Relaxed structures from a DFT study of an adlayer of C6H6 on Al-terminated γ-TiAl(110)

They can include metastable forms and reference structures, such as a clean host or a free molecule. Learned potentials proposed many of the starting structures, and made any amorphous part.

A slab (Al64C48H48Ti48), relaxed in rev-vdW-DF2 with the first 64 atoms held:
208
Lattice="13.8647 0 0 -4.3372 13.1689 0 0 0 27.5" pbc="T T F"
Al 5.795 0.823 6
Al 12.727 0.823 6
Al 3.519 2.469 6
Al 10.452 2.469 6
Al 1.244 4.115 6
Al 8.177 4.115 6
Al -1.031 5.761 6
Al 5.901 5.761 6
Al 3.626 7.407 6
Al 10.559 7.407 6
Al 1.351 9.054 6
Al 8.283 9.054 6
Al -0.924 10.7 6
Al 6.008 10.7 6
Al -3.2 12.346 6
Al 3.733 12.346 6
Ti 3.466 0 7.404
Ti 10.399 0 7.404
Ti 1.191 1.646 7.404
Ti 8.123 1.646 7.404
Ti -1.084 3.292 7.404
Ti 5.848 3.292 7.404
Ti 3.573 4.938 7.404
Ti 10.505 4.938 7.404
Ti 1.298 6.584 7.404
Ti 8.23 6.584 7.404
Ti -0.978 8.23 7.404
Ti 5.955 8.23 7.404
Ti -3.253 9.877 7.404
Ti 3.679 9.877 7.404
Ti 1.404 11.523 7.404
Ti 8.337 11.523 7.404
Al 5.795 0.823 8.808
Al 12.727 0.823 8.808
Al 3.519 2.469 8.808
Al 10.452 2.469 8.808
Al 1.244 4.115 8.808
Al 8.177 4.115 8.808
Al -1.031 5.761 8.808
Al 5.901 5.761 8.808
Al 3.626 7.407 8.808
Al 10.559 7.407 8.808
Al 1.351 9.054 8.808
Al 8.283 9.054 8.808
Al -0.924 10.7 8.808
Al 6.008 10.7 8.808
Al -3.2 12.346 8.808
Al 3.733 12.346 8.808
Ti 3.466 0 10.212
Ti 10.399 0 10.212
Ti 1.191 1.646 10.212
Ti 8.123 1.646 10.212
Ti -1.084 3.292 10.212
Ti 5.848 3.292 10.212
Ti 3.573 4.938 10.212
Ti 10.505 4.938 10.212
Ti 1.298 6.584 10.212
Ti 8.23 6.584 10.212
Ti -0.978 8.23 10.212
Ti 5.955 8.23 10.212
Ti -3.253 9.877 10.212
Ti 3.679 9.877 10.212
Ti 1.404 11.523 10.212
Ti 8.337 11.523 10.212
Al 5.796 0.824 11.631
Al 12.727 0.822 11.632
Al 3.519 2.468 11.632
Al 10.453 2.47 11.631
Al 1.245 4.116 11.631
Al 8.176 4.114 11.632
Al -1.031 5.761 11.632
Al 5.902 5.762 11.631
Al 3.626 7.407 11.632
Al 10.559 7.409 11.631
Al 1.352 9.055 11.631
Al 8.283 9.053 11.632
Al -0.925 10.699 11.632
Al 6.009 10.701 11.631
Al -3.199 12.347 11.631
Al 3.732 12.345 11.632
Ti 3.468 0.001 13.048
Ti 10.399 0.002 13.048
Ti 1.191 1.647 13.049
Ti 8.125 1.646 13.049
Ti -1.082 3.293 13.048
Ti 5.848 3.294 13.048
Ti 3.574 4.938 13.049
Ti 10.505 4.94 13.049
Ti 1.298 6.587 13.048
Ti 8.232 6.585 13.048
Ti -0.976 8.23 13.049
Ti 5.954 8.232 13.049
Ti -3.253 9.879 13.048
Ti 3.682 9.877 13.048
Ti 1.404 11.524 13.049
Ti 8.338 11.523 13.049
Al 5.799 0.83 14.365
Al 12.721 0.817 14.373
Al 3.516 2.462 14.373
Al 10.457 2.475 14.365
Al 1.249 4.122 14.366
Al 8.171 4.11 14.373
Al -1.035 5.754 14.373
Al 5.907 5.768 14.365
Al 3.62 7.402 14.373
Al 10.563 7.414 14.366
Al 8.28 9.046 14.373
Al 1.356 9.06 14.365
Al -0.93 10.694 14.373
Al 6.012 10.706 14.365
Al 3.729 12.339 14.373
Al -3.195 12.352 14.365
H 9.115 0.834 16.669
H 0.114 2.328 16.67
H 4.562 4.128 16.67
H 9.429 5.621 16.67
H 0.016 7.418 16.669
H 4.881 8.913 16.669
H 9.333 10.708 16.669
H 0.329 12.204 16.669
H 0.714 0.074 17.54
H 6.787 0.697 17.541
H 10.027 3.367 17.541
H 2.235 3.988 17.543
H 5.479 6.659 17.541
H -2.312 7.282 17.541
H 0.929 9.95 17.541
H 7.004 10.576 17.538
C 8.935 0.482 17.69
C -0.163 2.046 17.69
C 4.383 3.775 17.69
C 9.152 5.34 17.69
C -0.165 7.066 17.689
C 4.603 8.632 17.689
C 9.151 10.358 17.689
C 0.051 11.922 17.69
H 11.036 0.187 18.124
H 3.449 0.656 18.125
H 6.485 3.48 18.123
H -1.102 3.949 18.126
H 1.936 6.768 18.124
H 8.214 7.243 18.127
H -2.613 10.059 18.126
H 3.664 10.535 18.123
C 7.628 0.408 18.177
C 0.175 0.782 18.177
C 3.077 3.698 18.178
C 9.489 4.075 18.177
C -1.472 6.992 18.177
C 4.941 7.367 18.177
C 7.844 10.285 18.175
C 0.39 10.658 18.177
C 10.012 0.123 18.503
C -0.842 2.956 18.504
C 5.461 3.415 18.502
C 8.474 6.25 18.505
C 0.912 6.705 18.502
C 3.924 9.543 18.502
C 10.227 9.997 18.504
C -0.628 12.833 18.503
C 13.702 0.421 19.482
C 2.842 3.262 19.483
C 9.15 3.714 19.483
C -1.708 6.556 19.483
C 4.601 7.007 19.483
C 7.606 9.852 19.482
C 0.051 10.297 19.483
C 3.055 13.142 19.483
C 12.689 2.597 19.811
C 5.227 2.983 19.809
C 8.14 5.891 19.812
C 0.677 6.274 19.809
C 3.589 9.185 19.809
C 9.99 9.569 19.811
C -0.962 12.474 19.811
C 5.44 12.862 19.811
H 9.407 2.72 19.856
H 1.818 3.194 19.857
H 4.858 6.013 19.857
H 11.133 6.49 19.856
H 0.309 9.304 19.856
H 6.581 9.787 19.854
H 9.622 12.595 19.855
H 2.03 13.075 19.857
C 13.03 1.333 20.299
C 3.92 2.909 20.299
C 8.48 4.627 20.3
C -0.63 6.203 20.299
C 3.929 7.921 20.299
C 8.682 9.499 20.299
C -0.621 11.21 20.299
C 4.133 12.79 20.299
H 2.842 0.015 20.446
H 6.069 2.699 20.443
H 12.156 3.307 20.447
H 1.518 5.99 20.444
H 7.607 6.602 20.448
H -3.034 9.285 20.448
H 3.056 9.895 20.444
H 6.281 12.579 20.445
H 12.763 1.054 21.321
H 3.741 2.566 21.32
H 8.212 4.349 21.322
H -0.81 5.861 21.32
H 3.661 7.643 21.321
H 8.501 9.159 21.322
H -0.888 10.932 21.321
H 3.953 12.449 21.322

A slab (Al64C48H48Ti48), relaxed in rev-vdW-DF2 with the first 64 atoms held:
208
Lattice="13.8647 0 0 -4.3372 13.1689 0 0 0 27.5" pbc="T T F"
Al 5.795 0.823 6
Al 12.727 0.823 6
Al 3.519 2.469 6
Al 10.452 2.469 6
Al 1.244 4.115 6
Al 8.177 4.115 6
Al -1.031 5.761 6
Al 5.901 5.761 6
Al 3.626 7.407 6
Al 10.559 7.407 6
Al 1.351 9.054 6
Al 8.283 9.054 6
Al -0.924 10.7 6
Al 6.008 10.7 6
Al -3.2 12.346 6
Al 3.733 12.346 6
Ti 3.466 0 7.404
Ti 10.399 0 7.404
Ti 1.191 1.646 7.404
Ti 8.123 1.646 7.404
Ti -1.084 3.292 7.404
Ti 5.848 3.292 7.404
Ti 3.573 4.938 7.404
Ti 10.505 4.938 7.404
Ti 1.298 6.584 7.404
Ti 8.23 6.584 7.404
Ti -0.978 8.23 7.404
Ti 5.955 8.23 7.404
Ti -3.253 9.877 7.404
Ti 3.679 9.877 7.404
Ti 1.404 11.523 7.404
Ti 8.337 11.523 7.404
Al 5.795 0.823 8.808
Al 12.727 0.823 8.808
Al 3.519 2.469 8.808
Al 10.452 2.469 8.808
Al 1.244 4.115 8.808
Al 8.177 4.115 8.808
Al -1.031 5.761 8.808
Al 5.901 5.761 8.808
Al 3.626 7.407 8.808
Al 10.559 7.407 8.808
Al 1.351 9.054 8.808
Al 8.283 9.054 8.808
Al -0.924 10.7 8.808
Al 6.008 10.7 8.808
Al -3.2 12.346 8.808
Al 3.733 12.346 8.808
Ti 3.466 0 10.212
Ti 10.399 0 10.212
Ti 1.191 1.646 10.212
Ti 8.123 1.646 10.212
Ti -1.084 3.292 10.212
Ti 5.848 3.292 10.212
Ti 3.573 4.938 10.212
Ti 10.505 4.938 10.212
Ti 1.298 6.584 10.212
Ti 8.23 6.584 10.212
Ti -0.978 8.23 10.212
Ti 5.955 8.23 10.212
Ti -3.253 9.877 10.212
Ti 3.679 9.877 10.212
Ti 1.404 11.523 10.212
Ti 8.337 11.523 10.212
Al 5.796 0.825 11.631
Al 12.727 0.823 11.631
Al 3.519 2.469 11.631
Al 10.453 2.471 11.631
Al 1.245 4.117 11.631
Al 8.176 4.115 11.632
Al -1.031 5.761 11.631
Al 5.902 5.763 11.631
Al 3.626 7.407 11.631
Al 10.559 7.409 11.631
Al 1.352 9.055 11.631
Al 8.283 9.053 11.631
Al -0.925 10.7 11.631
Al 6.009 10.701 11.631
Al -3.199 12.348 11.631
Al 3.732 12.346 11.631
Ti 3.468 0.002 13.048
Ti 10.399 0.003 13.048
Ti 1.191 1.649 13.048
Ti 8.125 1.647 13.048
Ti -1.082 3.294 13.048
Ti 5.849 3.295 13.048
Ti 3.575 4.939 13.048
Ti 10.505 4.941 13.048
Ti 1.298 6.588 13.048
Ti 8.232 6.586 13.048
Ti -0.976 8.231 13.048
Ti 5.954 8.233 13.048
Ti -3.252 9.88 13.048
Ti 3.682 9.879 13.048
Ti 1.404 11.525 13.048
Ti 8.338 11.523 13.048
Al 5.8 0.832 14.365
Al 12.722 0.819 14.373
Al 3.516 2.464 14.373
Al 10.458 2.477 14.365
Al 1.249 4.124 14.365
Al 8.172 4.111 14.373
Al -1.034 5.756 14.373
Al 5.907 5.769 14.365
Al 3.621 7.403 14.373
Al 10.563 7.416 14.365
Al 8.28 9.048 14.373
Al 1.357 9.062 14.365
Al -0.929 10.696 14.373
Al 6.013 10.709 14.365
Al 3.73 12.34 14.373
Al -3.194 12.354 14.365
H 9.08 0.924 16.669
H 0.225 2.317 16.668
H 4.531 4.216 16.668
H 9.54 5.61 16.668
H -0.02 7.509 16.669
H 4.991 8.899 16.667
H 9.295 10.801 16.67
H 0.437 12.192 16.668
H 0.775 0.076 17.597
H 6.779 0.746 17.598
H 10.093 3.369 17.596
H 2.229 4.042 17.596
H 5.543 6.659 17.598
H -2.321 7.335 17.599
H 0.993 9.952 17.597
H 6.993 10.629 17.597
C 8.931 0.552 17.687
C -0.082 2.06 17.686
C 4.381 3.843 17.686
C 9.234 5.352 17.686
C -0.168 7.138 17.687
C 4.684 8.642 17.685
C 9.145 10.429 17.687
C 0.13 11.933 17.686
H 11.046 0.272 18.062
H 3.534 0.684 18.061
H 6.496 3.559 18.062
H -1.01 3.982 18.061
H 1.947 6.854 18.06
H 8.304 7.272 18.064
H -2.605 10.144 18.065
H 3.755 10.563 18.059
C 7.638 0.453 18.206
C 0.228 0.802 18.205
C 3.088 3.747 18.204
C 9.545 4.093 18.204
C -1.461 7.041 18.207
C 4.995 7.384 18.205
C 7.852 10.334 18.206
C 0.444 10.676 18.205
C 10.033 0.19 18.465
C -0.771 2.994 18.464
C 5.482 3.479 18.464
C 8.544 6.284 18.465
C 0.934 6.774 18.464
C 3.995 9.576 18.463
C 10.245 10.064 18.467
C -0.561 12.865 18.464
C -0.149 0.47 19.508
C 2.89 3.285 19.507
C 9.169 3.759 19.507
C -1.657 6.58 19.51
C 4.619 7.053 19.508
C 7.652 9.872 19.508
C 0.068 10.343 19.508
C 3.104 13.16 19.509
C 12.721 2.664 19.768
C 5.284 3.021 19.768
C 8.171 5.952 19.769
C 0.737 6.317 19.769
C 3.622 9.246 19.767
C 10.046 9.607 19.771
C -0.933 12.534 19.768
C 5.499 12.901 19.77
H 9.405 2.769 19.904
H 1.875 3.201 19.904
H 4.855 6.064 19.907
H 11.194 6.495 19.909
H 0.307 9.354 19.906
H 6.638 9.788 19.905
H 9.614 12.649 19.906
H 2.09 13.074 19.907
C 13.034 1.406 20.29
C 3.991 2.927 20.288
C 8.486 4.694 20.289
C -0.555 6.223 20.291
C 3.937 7.989 20.289
C 8.752 9.514 20.29
C -0.616 11.277 20.289
C 4.206 12.805 20.29
H 2.86 0.091 20.375
H 6.144 2.732 20.376
H 12.179 3.392 20.375
H 1.598 6.028 20.375
H 7.628 6.678 20.377
H -2.959 9.317 20.378
H 3.08 9.974 20.374
H 6.359 12.613 20.377
H 12.736 1.151 21.309
H 3.84 2.564 21.308
H 8.187 4.437 21.308
H -0.705 5.86 21.31
H 3.639 7.734 21.309
H 8.601 9.15 21.309
H -0.914 11.02 21.308
H 4.056 12.442 21.31

A slab (Al64C48H48Ti48), relaxed in rev-vdW-DF2 with the first 64 atoms held:
208
Lattice="13.8647 0 0 -4.3372 13.1689 0 0 0 27.5" pbc="T T F"
Al 5.795 0.823 6
Al 12.727 0.823 6
Al 3.519 2.469 6
Al 10.452 2.469 6
Al 1.244 4.115 6
Al 8.177 4.115 6
Al -1.031 5.761 6
Al 5.901 5.761 6
Al 3.626 7.407 6
Al 10.559 7.407 6
Al 1.351 9.054 6
Al 8.283 9.054 6
Al -0.924 10.7 6
Al 6.008 10.7 6
Al -3.2 12.346 6
Al 3.733 12.346 6
Ti 3.466 0 7.404
Ti 10.399 0 7.404
Ti 1.191 1.646 7.404
Ti 8.123 1.646 7.404
Ti -1.084 3.292 7.404
Ti 5.848 3.292 7.404
Ti 3.573 4.938 7.404
Ti 10.505 4.938 7.404
Ti 1.298 6.584 7.404
Ti 8.23 6.584 7.404
Ti -0.978 8.23 7.404
Ti 5.955 8.23 7.404
Ti -3.253 9.877 7.404
Ti 3.679 9.877 7.404
Ti 1.404 11.523 7.404
Ti 8.337 11.523 7.404
Al 5.795 0.823 8.808
Al 12.727 0.823 8.808
Al 3.519 2.469 8.808
Al 10.452 2.469 8.808
Al 1.244 4.115 8.808
Al 8.177 4.115 8.808
Al -1.031 5.761 8.808
Al 5.901 5.761 8.808
Al 3.626 7.407 8.808
Al 10.559 7.407 8.808
Al 1.351 9.054 8.808
Al 8.283 9.054 8.808
Al -0.924 10.7 8.808
Al 6.008 10.7 8.808
Al -3.2 12.346 8.808
Al 3.733 12.346 8.808
Ti 3.466 0 10.212
Ti 10.399 0 10.212
Ti 1.191 1.646 10.212
Ti 8.123 1.646 10.212
Ti -1.084 3.292 10.212
Ti 5.848 3.292 10.212
Ti 3.573 4.938 10.212
Ti 10.505 4.938 10.212
Ti 1.298 6.584 10.212
Ti 8.23 6.584 10.212
Ti -0.978 8.23 10.212
Ti 5.955 8.23 10.212
Ti -3.253 9.877 10.212
Ti 3.679 9.877 10.212
Ti 1.404 11.523 10.212
Ti 8.337 11.523 10.212
Al 10.492 2.382 11.626
Al 3.626 2.538 11.636
Al 8.186 4.106 11.577
Al 5.895 5.769 11.594
Al 10.598 7.403 11.633
Al 1.29 9.003 11.626
Al 8.283 9.051 11.592
Al -0.996 10.626 11.608
Al 6 10.714 11.569
Al -3.312 12.282 11.632
Al 3.678 12.441 11.625
Al 12.711 0.734 11.726
Al 1.313 4.232 11.667
Al -0.946 5.814 11.658
Al 3.567 7.41 11.656
Al 5.808 0.912 11.755
Ti 1.326 1.751 12.844
Ti 10.562 4.86 12.85
Ti 3.635 9.966 12.836
Ti -0.971 3.233 12.938
Ti 8.253 6.542 12.877
Ti 5.934 8.282 12.875
Ti 1.252 11.534 12.944
Ti -1.021 13.038 12.864
Ti 8.25 1.844 13.109
Ti 5.928 12.987 13.078
Ti 3.672 5.073 13.186
Ti -1.017 8.273 13.183
Ti 10.489 9.763 13.194
Ti 5.976 3.492 13.279
Ti 8.192 11.343 13.286
Ti 1.24 6.667 13.585
Al 3.595 2.077 14.267
Al 10.749 2.482 14.345
Al -1.166 5.516 14.309
Al 1.49 9.322 14.28
Al 3.4 12.341 14.33
Al -3.26 12.704 14.278
H 7.444 3.001 14.409
Al 6.123 6.059 14.393
Al 8.057 8.767 14.389
H 6.729 11.861 14.411
Al 1.411 3.892 14.521
Al -1.108 10.825 14.54
Al 10.352 6.967 14.63
Al 3.887 7.893 14.634
Al 8.54 4.541 14.681
Al 5.65 10.308 14.67
H 3.594 4.732 15.032
H -3.298 10.07 15.044
Al -0.398 1.919 15.062
Al 0.657 12.831 15.084
C 4.76 4.481 15.205
C 9.408 10.341 15.224
C 5.001 3.036 15.291
C 9.168 11.784 15.302
C 0.351 7.984 15.41
H -0.726 8.372 15.371
C 0.218 6.488 15.579
H 1.279 6.051 15.672
C 8.902 0.141 15.799
C 9.53 1.551 15.802
H 8.684 2.264 15.936
H 5.419 12.602 15.913
H 10.414 4.336 16.326
H 3.781 10.516 16.312
C 5.639 2.523 16.442
C 5.216 5.274 16.36
C 8.953 9.551 16.379
C 8.518 12.296 16.449
H 12.663 0.204 16.523
H 5.812 1.443 16.524
C 1.159 3.507 16.541
C 9.44 4.86 16.521
H 4.83 6.285 16.48
C 9.662 6.388 16.514
H 8.631 6.823 16.457
H 5.567 8.028 16.458
C 4.538 8.468 16.528
H 9.327 8.536 16.49
C 4.756 9.998 16.516
H 1.404 1.342 16.612
C -0.822 11.167 16.559
H 3.224 0.155 16.675
C 1.001 8.545 16.669
H 1.769 9.332 16.655
H 0.039 10.476 16.72
C 0.592 2.094 16.793
H 0.317 4.198 16.762
C -0.53 6.176 16.846
C -0.281 12.588 16.833
H -1.219 5.328 16.925
C 10.357 1.683 17.071
H 11.275 2.283 17.098
H 2.839 12.559 17.105
C 3.755 13.163 17.075
H 3.041 4.496 17.332
H -2.64 10.093 17.373
C 6.02 3.303 17.522
C 5.808 4.689 17.47
C 8.366 10.136 17.49
C 8.149 11.521 17.536
C 2.206 3.83 17.562
C -1.824 10.785 17.599
C 8.938 4.383 17.838
C 10.274 6.884 17.792
H 3.331 7.072 17.834
H 10.902 7.78 17.793
C 3.942 7.98 17.815
C 5.246 10.501 17.827
H 8.45 3.412 17.894
C -0.316 6.957 17.938
C 0.634 8.031 17.871
H 5.718 11.48 17.867
C 8.587 0.501 18.229
C 9.873 1.166 18.225
C 0.16 1.947 18.214
C 0.169 12.727 18.248
H 6.065 5.322 18.322
H 8.114 9.504 18.345
H 6.449 2.838 18.409
H 7.722 11.989 18.422
H 5.293 0.269 18.524
H 13.214 1.265 18.493
C 2.037 3.376 18.829
H 1.065 8.442 18.787
H -0.826 6.729 18.875
C -1.64 11.216 18.874
C 9.187 5.064 18.983
C 10.001 6.262 18.963
C 4.21 8.623 18.977
C 5.005 9.833 18.981
H 8.057 0.344 19.172
H 10.413 1.314 19.164
C 0.88 2.571 19.179
C -0.508 12.058 19.215
H 2.753 3.644 19.611
H -2.326 10.903 19.666
H 8.848 4.665 19.943
H 10.4 6.65 19.904
H 3.82 8.239 19.924
H 5.335 10.252 19.936
H 0.629 2.434 20.233
H -0.242 12.187 20.267

A slab (Al64C48H48Ti48), relaxed in rev-vdW-DF2 with the first 64 atoms held:
208
Lattice="13.8647 0 0 -4.3372 13.1689 0 0 0 27.5" pbc="T T F"
Al 5.795 0.823 6
Al 12.727 0.823 6
Al 3.519 2.469 6
Al 10.452 2.469 6
Al 1.244 4.115 6
Al 8.177 4.115 6
Al -1.031 5.761 6
Al 5.901 5.761 6
Al 3.626 7.407 6
Al 10.559 7.407 6
Al 1.351 9.054 6
Al 8.283 9.054 6
Al -0.924 10.7 6
Al 6.008 10.7 6
Al -3.2 12.346 6
Al 3.733 12.346 6
Ti 3.466 0 7.404
Ti 10.399 0 7.404
Ti 1.191 1.646 7.404
Ti 8.123 1.646 7.404
Ti -1.084 3.292 7.404
Ti 5.848 3.292 7.404
Ti 3.573 4.938 7.404
Ti 10.505 4.938 7.404
Ti 1.298 6.584 7.404
Ti 8.23 6.584 7.404
Ti -0.978 8.23 7.404
Ti 5.955 8.23 7.404
Ti -3.253 9.877 7.404
Ti 3.679 9.877 7.404
Ti 1.404 11.523 7.404
Ti 8.337 11.523 7.404
Al 5.795 0.823 8.808
Al 12.727 0.823 8.808
Al 3.519 2.469 8.808
Al 10.452 2.469 8.808
Al 1.244 4.115 8.808
Al 8.177 4.115 8.808
Al -1.031 5.761 8.808
Al 5.901 5.761 8.808
Al 3.626 7.407 8.808
Al 10.559 7.407 8.808
Al 1.351 9.054 8.808
Al 8.283 9.054 8.808
Al -0.924 10.7 8.808
Al 6.008 10.7 8.808
Al -3.2 12.346 8.808
Al 3.733 12.346 8.808
Ti 3.466 0 10.212
Ti 10.399 0 10.212
Ti 1.191 1.646 10.212
Ti 8.123 1.646 10.212
Ti -1.084 3.292 10.212
Ti 5.848 3.292 10.212
Ti 3.573 4.938 10.212
Ti 10.505 4.938 10.212
Ti 1.298 6.584 10.212
Ti 8.23 6.584 10.212
Ti -0.978 8.23 10.212
Ti 5.955 8.23 10.212
Ti -3.253 9.877 10.212
Ti 3.679 9.877 10.212
Ti 1.404 11.523 10.212
Ti 8.337 11.523 10.212
Al 5.79 0.836 11.597
Al 12.723 0.816 11.647
Al 3.526 2.478 11.605
Al 1.246 4.122 11.599
Al 8.179 4.104 11.645
Al -1.024 5.77 11.594
Al 3.621 7.399 11.646
Al 10.556 7.421 11.593
Al 8.288 9.065 11.597
Al -0.925 10.686 11.647
Al 6.006 10.711 11.595
Al 3.736 12.356 11.598
Al 10.445 2.471 11.657
Al 5.892 5.762 11.653
Al 1.342 9.054 11.657
Al -3.21 12.344 11.656
Ti 10.536 4.996 12.931
Ti 5.978 8.281 12.935
Ti 1.428 11.579 12.941
Ti 8.047 1.607 13.012
Ti 1.219 1.686 12.952
Ti -1.069 3.292 12.998
Ti 5.834 3.257 13.017
Ti 3.502 4.909 13.012
Ti 1.268 6.533 13.014
Ti 8.24 6.579 12.992
Ti -1.055 8.184 13.009
Ti 10.59 9.836 13.014
Ti 3.688 9.875 12.998
Ti 8.262 11.492 13.012
Ti 6.029 13.121 13.01
Ti -0.865 13.157 13.012
Al 10.541 7.401 14.349
Al 8.267 9.04 14.342
Al 5.781 0.823 14.352
Al 3.516 2.47 14.353
Al 1.232 4.11 14.36
Al -1.045 5.749 14.352
Al 5.991 10.695 14.351
Al 3.719 12.338 14.353
Al 12.728 0.931 14.477
Al 8.209 4.204 14.479
Al 3.635 7.492 14.475
Al -0.91 10.754 14.474
Al 6.352 6.262 14.813
Al -2.811 12.768 14.786
Al 10.994 3.092 14.897
Al 1.864 9.629 14.876
H 9.469 1.698 16.04
H 9.473 11.48 15.981
H 4.859 4.927 16.114
H 0.414 8.203 16.082
C 13.083 0.297 16.374
C 9.816 2.691 16.448
C 8.596 3.632 16.393
C 5.242 5.935 16.435
C 4.045 6.907 16.375
C -0.515 10.131 16.368
C -3.967 12.441 16.388
C 0.725 9.22 16.453
H 4.417 7.904 16.718
H -0.207 11.136 16.746
H -0.391 1.271 16.762
H 8.913 4.635 16.771
H -0.828 6.194 16.962
H 7.93 9.509 17.028
H -2.642 9.7 17.031
H 10.942 0.06 17.08
H 6.462 3.264 17.053
H 1.929 6.587 17.131
H 3.326 12.757 17.119
H 5.226 0.105 17.204
H 1.765 2.221 17.158
C 7.519 3.105 17.29
C 2.995 6.456 17.344
C -1.579 9.609 17.284
C 7.655 13.005 17.292
H 4.164 2.839 17.448
H 10.63 6.639 17.402
H 5.527 9.906 17.534
C 5.731 5.813 17.845
C -3.53 12.164 17.792
C 10.239 2.464 17.865
C -1.305 5.781 17.858
C 1.16 9.067 17.877
C 7.515 9.193 17.991
H -2.491 11.921 18.026
C 2.746 12.521 18.018
H 11.291 2.329 18.131
H 6.788 5.643 18.069
C 11.217 6.056 18.119
H 2.212 8.924 18.136
C 1.386 12.823 18.07
C 2.197 2.295 18.162
C 3.541 2.629 18.322
C 6.173 9.434 18.282
C 7.875 2.491 18.446
C 7.996 12.377 18.444
H 0.499 4.81 18.549
C 3.399 5.96 18.539
C -1.199 9.099 18.482
H 9.402 8.431 18.714
C 9.274 2.361 18.809
C -0.548 5.036 18.762
C 4.815 5.842 18.843
C 0.206 9.021 18.839
C 9.391 12.136 18.765
C 8.347 8.604 18.942
H 7.115 2.113 19.134
H 4.457 11.764 19.095
C 3.388 11.978 19.132
H 0.346 1.789 19.152
H -1.946 8.756 19.203
H 7.228 12.071 19.159
C 0.658 12.586 19.236
C 1.396 2.056 19.281
C 10.631 5.608 19.302
H 2.669 5.667 19.298
H -0.404 12.834 19.279
H 9.576 5.81 19.5
C 5.659 9.093 19.532
C 4.092 2.716 19.602
H 5.143 2.982 19.723
H 4.605 9.27 19.757
H 9.667 11.893 19.795
H 9.536 2.151 19.85
H 5.126 5.725 19.884
H 0.481 8.871 19.886
C -1.134 4.596 19.952
C 11.394 4.89 20.225
C 7.834 8.266 20.196
C 2.66 11.739 20.3
C 1.298 12.043 20.352
C 6.493 8.514 20.491
C 1.945 2.15 20.56
C 3.295 2.477 20.72
H -0.539 4.024 20.668
H 8.486 7.816 20.948
H 10.938 4.541 21.153
H 3.161 11.321 21.176
H 0.731 11.857 21.266
H 1.322 1.959 21.436
H 6.092 8.248 21.471
H 3.726 2.544 21.721
